Relaxed structures from a DFT study of As on Si's site at the Lomer edge dislocation in Si (Fd-3m)

They can include metastable forms and reference structures, such as a clean host or a free molecule. Learned potentials proposed many of the starting structures, and made any amorphous part.

The defect in the dipole's cell (AsSi559, charge -1), relaxed in r2SCAN:
560
Lattice="19.118 -19.3038 -1.9265 19.1181 19.3038 1.9234 0 0 15.3992" pbc="T T T"
Si 19.205 -17.247 0
Si 21.222 -15.865 -0.001
Si 17.399 -15.835 0.003
Si 15.894 -11.685 -0.001
Si 19.631 -11.74 -0.001
Si 23.473 -11.732 -0.002
Si 12.126 -11.562 -0.001
Si 25.452 -10.368 -0.001
Si 14.049 -10.298 -0.001
Si 17.783 -10.322 -0.001
Si 21.553 -10.346 -0.002
Si 8.277 -6.476 0
Si 12.117 -6.475 -0.001
Si 15.827 -6.312 -0.001
Si 19.528 -6.197 0
Si 23.39 -6.168 0
Si 27.343 -6.032 -0.008
Si 31.294 -6.04 -0.006
Si 10.197 -5.24 -0.001
Si 6.496 -5.025 0
Si 13.899 -5.025 -0.001
Si 17.577 -4.817 -0.002
Si 21.389 -4.807 -0.001
Si 25.276 -4.74 -0.006
Si 33.358 -4.739 -0.003
Si 29.332 -4.619 0.017
Si 9.008 -1.245 -0.001
Si 11.389 -1.244 0
Si 5.419 -0.765 0
Si 14.976 -0.764 -0.001
Si 1.552 -0.708 0.001
Si 18.837 -0.705 0
Si 22.701 -0.666 0.001
Si 35.919 -0.665 -0.002
Si 26.597 -0.518 0.009
Si 32.002 -0.532 0.005
Si 18.854 -18.592 1.924
Si 17.586 -14.482 1.927
Si 21.4 -14.494 1.924
Si 19.536 -13.105 1.926
Si 23.4 -13.133 1.924
Si 15.824 -12.999 1.923
Si 10.195 -9.017 1.925
Si 14.05 -9.014 1.924
Si 17.783 -8.987 1.925
Si 21.552 -8.956 1.924
Si 25.452 -8.93 1.923
Si 29.314 -8.917 1.919
Si 8.264 -7.751 1.925
Si 12.126 -7.751 1.924
Si 15.893 -7.625 1.924
Si 19.626 -7.565 1.924
Si 23.469 -7.568 1.924
Si 27.376 -7.472 1.921
Si 10.198 -3.994 1.924
Si 6.588 -3.723 1.925
Si 13.809 -3.722 1.924
Si 17.391 -3.46 1.924
Si 21.211 -3.436 1.924
Si 25.157 -3.344 1.92
Si 33.471 -3.341 1.922
Si 29.311 -3.103 1.904
Si 8.509 -2.478 1.924
Si 11.886 -2.479 1.925
Si 4.992 -2.099 1.925
Si 15.405 -2.097 1.924
Si 19.197 -2.049 1.924
Si 23.051 -2.019 1.923
Si 35.577 -2.019 1.922
Si 27.043 -1.886 1.913
Si 31.576 -1.892 1.916
Si 7.945 1.897 1.925
Si 12.45 1.898 1.924
Si 3.945 2.024 1.926
Si 16.445 2.026 1.925
Si 20.299 2.055 1.924
Si 24.072 2.111 1.936
Si 34.536 2.108 1.929
Si 27.618 2.465 1.915
Si 30.997 2.463 1.915
Si 10.198 3.114 1.925
Si 6.05 3.345 1.925
Si 14.343 3.347 1.925
Si 18.287 3.439 1.924
Si 22.098 3.476 1.931
Si 25.694 3.712 1.922
Si 32.92 3.712 1.921
Si 29.308 3.98 1.919
Si 8.261 7.488 1.924
Si 12.132 7.488 1.923
Si 16.037 7.571 1.925
Si 19.876 7.565 1.924
Si 23.612 7.619 1.923
Si 27.38 7.74 1.923
Si 10.198 8.932 1.924
Si 14.062 8.934 1.925
Si 17.955 8.958 1.924
Si 21.724 8.982 1.923
Si 25.457 9.005 1.923
Si 29.312 9.006 1.922
Si 23.687 12.991 1.924
Si 16.122 13.133 1.926
Si 19.985 13.106 1.925
Si 18.125 14.496 1.924
Si 21.936 14.486 1.924
Si 19.203 -17.248 3.848
Si 21.22 -15.866 3.848
Si 17.392 -15.842 3.848
Si 15.892 -11.686 3.849
Si 19.633 -11.737 3.849
Si 23.474 -11.73 3.848
Si 12.125 -11.564 3.849
Si 25.454 -10.366 3.848
Si 14.048 -10.299 3.849
Si 17.782 -10.323 3.849
Si 21.555 -10.344 3.849
Si 8.276 -6.475 3.849
Si 12.117 -6.474 3.849
Si 15.828 -6.311 3.849
Si 19.532 -6.196 3.849
Si 23.396 -6.165 3.847
Si 27.349 -6.027 3.845
Si 31.275 -6.029 3.844
Si 10.196 -5.24 3.849
Si 6.494 -5.025 3.849
Si 13.9 -5.024 3.849
Si 17.58 -4.817 3.849
Si 21.395 -4.807 3.848
Si 25.286 -4.737 3.847
Si 33.34 -4.738 3.847
Si 29.313 -4.566 3.837
Si 9.008 -1.244 3.849
Si 11.39 -1.244 3.849
Si 5.416 -0.765 3.85
Si 14.98 -0.764 3.849
Si 18.846 -0.707 3.849
Si 22.715 -0.668 3.848
Si 35.908 -0.665 3.847
Si 26.651 -0.544 3.845
Si 31.964 -0.545 3.846
Si 7.551 0.546 3.849
Si 12.846 0.546 3.849
Si 3.61 0.669 3.85
Si 16.785 0.673 3.849
Si 20.657 0.711 3.847
Si 24.52 0.768 3.85
Si 34.1 0.767 3.847
Si 28.116 1.238 3.844
Si 30.499 1.238 3.845
Si 10.197 4.576 3.849
Si 6.175 4.744 3.85
Si 14.216 4.745 3.85
Si 18.107 4.808 3.85
Si 25.605 5.016 3.846
Si 33.014 5.016 3.845
Si 29.31 5.227 3.845
Si 8.237 6.041 3.85
Si 12.157 6.042 3.849
Si 16.11 6.17 3.85
Si 23.677 6.305 3.848
Si 27.39 6.464 3.847
Si 31.23 6.465 3.846
Si 17.957 10.348 3.849
Si 21.727 10.317 3.849
Si 25.459 10.289 3.848
Si 19.883 11.739 3.849
Si 23.617 11.678 3.848
Si 12.14 11.823 3.849
Si 22.124 15.843 3.849
Si 18.299 15.868 3.849
Si 20.316 17.251 3.849
Si 1.546 -0.709 3.85
Si 21.912 4.825 3.854
Si 19.966 6.203 3.852
Si 14.063 10.366 3.851
Si 16.042 11.734 3.85
Si 18.854 -18.592 5.773
Si 17.585 -14.483 5.77
Si 21.4 -14.494 5.772
Si 19.535 -13.106 5.771
Si 23.401 -13.133 5.772
Si 15.824 -12.999 5.774
Si 10.195 -9.017 5.774
Si 14.05 -9.013 5.773
Si 17.784 -8.986 5.774
Si 21.555 -8.954 5.774
Si 25.452 -8.929 5.773
Si 29.314 -8.919 5.773
Si 8.264 -7.751 5.774
Si 12.126 -7.75 5.774
Si 15.894 -7.625 5.774
Si 19.628 -7.564 5.773
Si 23.471 -7.565 5.773
Si 27.378 -7.474 5.773
Si 10.198 -3.993 5.774
Si 6.588 -3.723 5.774
Si 13.81 -3.722 5.774
Si 17.393 -3.46 5.773
Si 21.215 -3.436 5.773
Si 25.156 -3.341 5.773
Si 33.466 -3.339 5.772
Si 29.309 -3.104 5.772
Si 8.509 -2.478 5.774
Si 11.887 -2.479 5.774
Si 4.991 -2.099 5.774
Si 15.406 -2.098 5.773
Si 19.2 -2.05 5.773
Si 23.054 -2.019 5.774
Si 35.573 -2.02 5.771
Si 27.048 -1.889 5.772
Si 31.57 -1.893 5.772
Si 7.945 1.897 5.774
Si 12.452 1.897 5.774
Si 3.944 2.023 5.774
Si 16.447 2.026 5.773
Si 20.304 2.052 5.773
Si 24.092 2.099 5.773
Si 34.523 2.099 5.771
Si 27.618 2.47 5.772
Si 30.999 2.47 5.772
Si 10.199 3.113 5.774
Si 6.05 3.345 5.774
Si 14.344 3.347 5.774
Si 18.291 3.437 5.773
Si 22.108 3.464 5.773
Si 25.695 3.716 5.772
Si 32.92 3.717 5.772
Si 29.309 3.983 5.772
Si 8.262 7.489 5.774
Si 12.13 7.491 5.773
Si 16.037 7.571 5.776
Si 19.871 7.571 5.774
Si 23.613 7.618 5.773
Si 27.381 7.739 5.773
Si 10.197 8.936 5.772
Si 14.061 8.935 5.776
Si 17.951 8.962 5.774
Si 21.724 8.981 5.773
Si 25.458 9.004 5.773
Si 29.312 9.006 5.773
Si 23.684 12.991 5.773
Si 16.113 13.138 5.774
Si 19.979 13.108 5.773
Si 18.116 14.497 5.773
Si 21.932 14.486 5.773
Si 19.206 -17.247 7.697
Si 21.222 -15.865 7.697
Si 17.399 -15.836 7.694
Si 15.893 -11.685 7.698
Si 19.631 -11.741 7.697
Si 23.473 -11.731 7.697
Si 12.126 -11.563 7.698
Si 25.453 -10.366 7.697
Si 14.049 -10.298 7.698
Si 17.783 -10.323 7.698
Si 21.553 -10.346 7.697
Si 8.276 -6.475 7.699
Si 12.117 -6.474 7.698
Si 15.828 -6.311 7.698
Si 19.532 -6.196 7.698
Si 23.396 -6.165 7.698
Si 27.349 -6.027 7.701
Si 31.275 -6.029 7.701
Si 10.197 -5.24 7.699
Si 6.494 -5.025 7.699
Si 13.9 -5.024 7.698
Si 17.58 -4.817 7.698
Si 21.395 -4.807 7.698
Si 25.287 -4.737 7.699
Si 33.34 -4.737 7.697
Si 29.313 -4.566 7.708
Si 9.008 -1.245 7.698
Si 11.39 -1.244 7.699
Si 5.417 -0.765 7.699
Si 14.98 -0.764 7.698
Si 1.546 -0.709 7.699
Si 18.846 -0.706 7.698
Si 22.715 -0.668 7.699
Si 35.908 -0.665 7.695
Si 26.65 -0.544 7.7
Si 31.964 -0.545 7.699
Si 7.551 0.546 7.699
Si 12.846 0.546 7.699
Si 3.61 0.669 7.699
Si 16.785 0.673 7.697
Si 20.657 0.711 7.699
Si 24.519 0.768 7.696
Si 34.1 0.767 7.696
Si 28.116 1.238 7.7
Si 30.499 1.238 7.7
Si 10.198 4.576 7.699
Si 6.176 4.744 7.699
Si 14.216 4.745 7.698
Si 18.109 4.805 7.698
Si 21.912 4.825 7.692
Si 25.605 5.015 7.699
Si 33.014 5.016 7.699
Si 29.31 5.227 7.7
Si 8.238 6.041 7.699
Si 12.157 6.044 7.698
Si 16.112 6.166 7.698
Si 19.967 6.202 7.694
Si 23.678 6.304 7.697
Si 27.39 6.463 7.698
Si 31.23 6.464 7.698
Si 17.954 10.35 7.699
Si 21.725 10.318 7.697
Si 25.459 10.289 7.698
Si 14.057 10.373 7.699
Si 16.038 11.737 7.7
Si 19.881 11.74 7.698
Si 23.615 11.678 7.697
Si 12.132 11.83 7.699
Si 22.122 15.843 7.698
Si 18.295 15.868 7.698
Si 20.313 17.251 7.698
Si 18.861 -18.591 9.622
Si 17.583 -14.485 9.623
Si 21.399 -14.495 9.622
Si 19.535 -13.107 9.623
Si 23.4 -13.134 9.622
Si 15.825 -12.998 9.624
Si 10.195 -9.017 9.623
Si 14.05 -9.013 9.623
Si 17.783 -8.987 9.623
Si 21.552 -8.956 9.622
Si 25.452 -8.931 9.623
Si 29.314 -8.917 9.625
Si 8.264 -7.751 9.624
Si 12.126 -7.751 9.623
Si 15.893 -7.625 9.623
Si 19.627 -7.564 9.622
Si 23.468 -7.569 9.622
Si 27.375 -7.472 9.625
Si 10.198 -3.994 9.623
Si 6.588 -3.723 9.624
Si 13.809 -3.722 9.623
Si 17.392 -3.46 9.623
Si 21.211 -3.436 9.622
Si 25.156 -3.344 9.626
Si 33.471 -3.34 9.622
Si 29.311 -3.103 9.641
Si 8.51 -2.478 9.623
Si 11.886 -2.479 9.623
Si 4.992 -2.099 9.624
Si 15.405 -2.097 9.623
Si 19.197 -2.049 9.622
Si 23.051 -2.019 9.623
Si 35.577 -2.019 9.621
Si 27.043 -1.886 9.632
Si 31.576 -1.892 9.628
Si 7.946 1.897 9.623
Si 12.45 1.897 9.623
Si 3.945 2.023 9.624
Si 16.445 2.027 9.621
Si 20.3 2.054 9.623
Si 24.071 2.112 9.61
Si 34.535 2.107 9.615
Si 27.618 2.465 9.629
Si 30.997 2.463 9.63
Si 10.199 3.113 9.623
Si 6.051 3.345 9.623
Si 14.342 3.348 9.622
Si 18.289 3.437 9.623
Si 22.097 3.476 9.614
Si 25.693 3.711 9.623
Si 32.919 3.712 9.624
Si 29.308 3.98 9.626
Si 8.261 7.489 9.624
Si 12.131 7.49 9.624
Si 16.037 7.571 9.62
Si 19.876 7.564 9.622
Si 23.612 7.618 9.622
Si 27.38 7.74 9.622
Si 10.197 8.935 9.626
Si 14.061 8.935 9.621
Si 17.955 8.957 9.623
Si 21.724 8.981 9.622
Si 25.457 9.004 9.622
Si 29.312 9.006 9.622
Si 23.684 12.991 9.622
Si 16.112 13.139 9.624
Si 19.98 13.108 9.623
Si 18.116 14.497 9.623
Si 21.932 14.486 9.623
Si 19.205 -17.248 11.548
Si 21.222 -15.865 11.548
Si 17.395 -15.841 11.548
Si 15.893 -11.685 11.548
Si 19.631 -11.74 11.548
Si 23.472 -11.732 11.547
Si 12.126 -11.562 11.548
Si 25.452 -10.368 11.547
Si 14.049 -10.298 11.548
Si 17.783 -10.322 11.548
Si 21.554 -10.346 11.547
Si 8.277 -6.476 11.549
Si 12.117 -6.475 11.548
Si 15.827 -6.312 11.548
Si 19.528 -6.197 11.547
Si 23.39 -6.169 11.546
Si 10.197 -5.24 11.548
Si 6.496 -5.025 11.549
Si 13.899 -5.025 11.548
Si 17.577 -4.816 11.548
Si 21.389 -4.807 11.547
Si 33.358 -4.739 11.547
Si 29.331 -4.619 11.527
Si 9.008 -1.245 11.548
Si 11.389 -1.244 11.548
Si 5.42 -0.765 11.549
Si 14.976 -0.764 11.548
Si 1.552 -0.708 11.548
Si 18.837 -0.705 11.546
Si 22.702 -0.667 11.547
Si 35.92 -0.665 11.544
Si 26.595 -0.517 11.535
Si 32.001 -0.532 11.54
Si 7.553 0.546 11.548
Si 12.844 0.547 11.548
Si 3.613 0.669 11.549
Si 16.78 0.674 11.544
Si 20.65 0.711 11.549
Si 24.494 0.785 11.528
Si 34.118 0.777 11.536
Si 10.197 4.576 11.548
Si 6.175 4.744 11.549
Si 14.217 4.743 11.548
Si 18.106 4.808 11.546
Si 21.918 4.819 11.547
Si 25.604 5.016 11.547
Si 33.015 5.017 11.547
Si 29.311 5.231 11.548
Si 8.237 6.041 11.549
Si 12.158 6.041 11.549
Si 16.109 6.171 11.547
Si 19.97 6.198 11.548
Si 23.677 6.306 11.547
Si 27.389 6.464 11.547
Si 31.231 6.466 11.547
Si 17.957 10.347 11.547
Si 21.727 10.316 11.546
Si 25.459 10.289 11.547
Si 14.063 10.366 11.546
Si 16.042 11.733 11.546
Si 19.883 11.739 11.547
Si 23.616 11.678 11.547
Si 12.14 11.823 11.549
Si 22.124 15.843 11.548
Si 18.299 15.868 11.548
Si 20.316 17.251 11.548
Si 27.343 -6.032 11.554
Si 31.294 -6.039 11.55
Si 25.276 -4.74 11.552
Si 28.112 1.226 11.554
Si 30.498 1.223 11.556
Si 18.86 -18.591 13.474
Si 17.583 -14.485 13.473
Si 21.4 -14.495 13.473
Si 19.534 -13.107 13.473
Si 23.4 -13.134 13.473
Si 15.825 -12.998 13.473
Si 10.195 -9.016 13.473
Si 14.05 -9.013 13.473
Si 17.783 -8.986 13.473
Si 21.553 -8.955 13.473
Si 25.449 -8.933 13.472
Si 29.315 -8.922 13.472
Si 8.264 -7.751 13.474
Si 12.126 -7.75 13.473
Si 15.893 -7.625 13.473
Si 19.627 -7.563 13.473
Si 23.469 -7.567 13.473
Si 27.374 -7.481 13.472
Si 10.198 -3.994 13.473
Si 6.593 -3.724 13.474
Si 13.803 -3.724 13.473
Si 17.376 -3.46 13.473
Si 21.178 -3.438 13.473
Si 25.053 -3.352 13.473
Si 33.561 -3.349 13.471
As 29.337 -3.08 13.472
Si 8.512 -2.478 13.473
Si 11.884 -2.478 13.474
Si 5.001 -2.099 13.474
Si 15.396 -2.098 13.473
Si 19.174 -2.044 13.472
Si 23.004 -2.026 13.474
Si 35.626 -2.022 13.47
Si 31.751 -1.867 13.473
Si 26.832 -1.826 13.471
Si 7.945 1.897 13.474
Si 12.45 1.897 13.473
Si 3.945 2.023 13.474
Si 16.446 2.025 13.472
Si 20.299 2.055 13.472
Si 24.089 2.098 13.473
Si 34.528 2.101 13.471
Si 27.618 2.47 13.472
Si 30.998 2.467 13.472
Si 10.198 3.114 13.473
Si 6.05 3.345 13.473
Si 14.344 3.345 13.473
Si 18.287 3.441 13.472
Si 22.108 3.463 13.473
Si 25.694 3.715 13.472
Si 32.92 3.715 13.472
Si 29.309 3.983 13.472
Si 8.261 7.488 13.474
Si 12.131 7.488 13.474
Si 16.037 7.571 13.473
Si 19.875 7.565 13.472
Si 23.612 7.619 13.472
Si 27.38 7.74 13.472
Si 10.198 8.932 13.474
Si 14.062 8.933 13.472
Si 17.954 8.959 13.473
Si 21.724 8.982 13.472
Si 25.457 9.005 13.472
Si 29.312 9.006 13.472
Si 23.687 12.991 13.472
Si 16.122 13.133 13.471
Si 19.985 13.106 13.472
Si 18.124 14.496 13.473
Si 21.936 14.486 13.473
Si 7.553 0.546 15.399
Si 12.843 0.547 15.398
Si 3.613 0.67 15.4
Si 16.78 0.674 15.4
Si 20.648 0.713 15.396
Si 24.495 0.784 15.418
Si 34.119 0.778 15.407
Si 28.112 1.226 15.389
Si 30.498 1.223 15.389
Si 10.197 4.576 15.399
Si 6.175 4.743 15.399
Si 14.217 4.743 15.398
Si 18.107 4.807 15.399
Si 21.918 4.819 15.398
Si 25.604 5.016 15.398
Si 33.015 5.017 15.397
Si 29.311 5.231 15.396
Si 8.236 6.04 15.399
Si 12.158 6.041 15.398
Si 16.11 6.17 15.399
Si 19.97 6.198 15.397
Si 23.677 6.306 15.397
Si 27.389 6.464 15.397
Si 31.231 6.466 15.397
Si 17.957 10.347 15.398
Si 21.726 10.318 15.397
Si 25.459 10.289 15.397
Si 14.063 10.366 15.398
Si 16.041 11.734 15.398
Si 19.883 11.74 15.398
Si 23.616 11.678 15.397
Si 12.141 11.818 15.399
Si 22.138 15.842 15.398
Si 18.335 15.863 15.398
Si 20.336 17.252 15.398
